Relaxed structures from a DFT study of the asymmetric 38.2° tilt grain boundary about [111], (0 1 -1)/(-5 8 -3) in fcc Rh

They can include metastable forms and reference structures, such as a clean host or a free molecule. Learned potentials proposed many of the starting structures, and made any amorphous part.

A form of the boundary (Rh162), relaxed in r2SCAN:
162
Lattice="6.5829 0 0.0036 -2.1943 10.8612 0 2.4281 3.1107 31.7232" pbc="T T T"
Rh 4.391 0.385 0.686
Rh 2.197 1.941 0.661
Rh -0.001 3.497 0.66
Rh 4.389 5.04 0.672
Rh 2.194 6.589 0.674
Rh -0.002 8.143 0.681
Rh 4.39 9.697 0.665
Rh 0.004 1.168 2.016
Rh 4.394 2.72 2.001
Rh 2.194 4.266 2.015
Rh 0.001 5.823 2.028
Rh 4.384 7.364 2.018
Rh 2.189 8.918 2.02
Rh 0 10.475 1.997
Rh 2.198 1.951 3.343
Rh -0.002 3.501 3.336
Rh 4.383 9.701 3.335
Rh 4.389 0.381 3.369
Rh 4.382 5.039 3.37
Rh 2.193 6.594 3.361
Rh -0.005 8.144 3.366
Rh 6.573 1.173 4.691
Rh 4.381 2.715 4.695
Rh 2.188 4.263 4.706
Rh -0.004 5.839 4.712
Rh 4.383 7.363 4.702
Rh 2.185 8.9 4.726
Rh 0.016 10.47 4.668
Rh 4.415 9.698 5.939
Rh 2.194 1.926 6.037
Rh -0.006 3.485 6.018
Rh 4.38 5.056 6.059
Rh 2.163 6.597 6.07
Rh 0.034 8.168 6.143
Rh 2.181 11.211 6.08
Rh -0.069 10.497 7.237
Rh 4.399 2.657 7.344
Rh 4.225 7.532 7.336
Rh 2.165 4.205 7.4
Rh 0.027 5.839 7.397
Rh 6.659 1.24 7.471
Rh 3.358 9.934 8.176
Rh 6.522 3.502 8.595
Rh 1.164 8.727 8.619
Rh 4.468 5.175 8.743
Rh 2.238 6.408 8.724
Rh 1.35 11.506 9.032
Rh 5.678 7.319 9.375
Rh 3.33 3.122 9.572
Rh -1.01 9.912 9.61
Rh 1.2 1.689 9.945
Rh 3.423 8.379 10.202
Rh 1.324 4.534 10.407
Rh 3.431 11.12 10.551
Rh 1.194 7.075 10.887
Rh 5.581 2.929 10.966
Rh 1.213 9.714 11.158
Rh 5.557 5.57 11.253
Rh 3.406 1.487 11.551
Rh 5.593 8.26 11.764
Rh 3.433 4.181 11.939
Rh -0.979 10.936 12.11
Rh 3.415 6.796 12.335
Rh 1.216 2.729 12.479
Rh 3.415 9.469 12.682
Rh 1.225 5.376 12.906
Rh 3.414 12.14 13.068
Rh 1.219 8.057 13.301
Rh 5.616 3.942 13.438
Rh 1.221 10.697 13.658
Rh 5.611 6.592 13.84
Rh 3.425 2.499 14.04
Rh 5.612 9.271 14.24
Rh 3.417 5.157 14.449
Rh -0.976 11.924 14.601
Rh 3.418 7.825 14.797
Rh 1.225 3.71 14.989
Rh 3.414 10.485 15.172
Rh 1.223 6.381 15.39
Rh 5.617 2.267 15.586
Rh 1.221 9.047 15.791
Rh 5.613 4.928 15.931
Rh 1.217 11.708 16.136
Rh 5.611 7.594 16.332
Rh 3.42 3.49 16.55
Rh 5.609 10.266 16.732
Rh 3.416 6.151 16.924
Rh 7.81 2.051 17.12
Rh 3.417 8.818 17.273
Rh 1.222 4.704 17.481
Rh 3.409 11.477 17.681
Rh 1.223 7.383 17.882
Rh 5.613 3.278 18.063
Rh 1.218 10.034 18.284
Rh 5.615 5.918 18.421
Rh 3.42 1.836 18.654
Rh 5.609 8.599 18.816
Rh 3.419 4.506 19.04
Rh 5.618 11.246 19.243
Rh 3.419 7.179 19.387
Rh 7.813 3.039 19.611
Rh 3.401 9.794 19.783
Rh 1.241 5.715 19.957
Rh 3.428 12.488 20.17
Rh 1.277 8.405 20.468
Rh 5.621 4.261 20.564
Rh 5.64 6.9 20.835
Rh 1.253 11.047 20.756
Rh 3.403 2.855 21.171
Rh 5.509 9.441 21.314
Rh 3.411 5.596 21.519
Rh 5.634 12.287 21.777
Rh 7.844 4.063 22.112
Rh 3.504 10.853 22.15
Rh 1.156 6.656 22.346
Rh 5.484 2.469 22.69
Rh 4.596 7.567 22.997
Rh 2.366 8.8 22.979
Rh 5.67 5.248 23.102
Rh 0.312 10.474 23.126
Rh 3.475 4.042 23.546
Rh 6.807 8.136 24.325
Rh 4.668 9.77 24.321
Rh 0.175 12.735 24.251
Rh 2.608 6.444 24.385
Rh 2.435 11.318 24.377
Rh 6.902 3.478 24.485
Rh 4.653 2.764 25.642
Rh 6.8 5.807 25.579
Rh 4.671 7.378 25.652
Rh 2.454 8.919 25.663
Rh 6.84 10.49 25.704
Rh 4.64 12.049 25.685
Rh 2.419 4.278 25.783
Rh 4.649 5.075 26.995
Rh 2.451 6.613 27.019
Rh 6.838 8.136 27.01
Rh 4.646 9.712 27.016
Rh 2.453 11.26 27.027
Rh 0.26 12.802 27.031
Rh 6.818 3.506 27.054
Rh 2.451 4.274 28.387
Rh 6.839 5.831 28.355
Rh 4.641 7.381 28.361
Rh 2.452 8.936 28.352
Rh 6.836 10.474 28.386
Rh 4.636 12.024 28.379
Rh 2.445 13.594 28.353
Rh 6.834 3.501 29.725
Rh 4.645 5.058 29.701
Rh 2.45 6.611 29.704
Rh 6.833 8.153 29.693
Rh 4.64 9.71 29.706
Rh 2.44 11.255 29.721
Rh 6.83 12.808 29.705
Rh 6.835 5.832 31.04
Rh 4.64 7.387 31.047
Rh 2.445 8.935 31.05
Rh 2.443 13.59 31.036
Rh 2.444 4.278 31.057
Rh 6.835 10.478 31.061
Rh 4.637 12.034 31.061
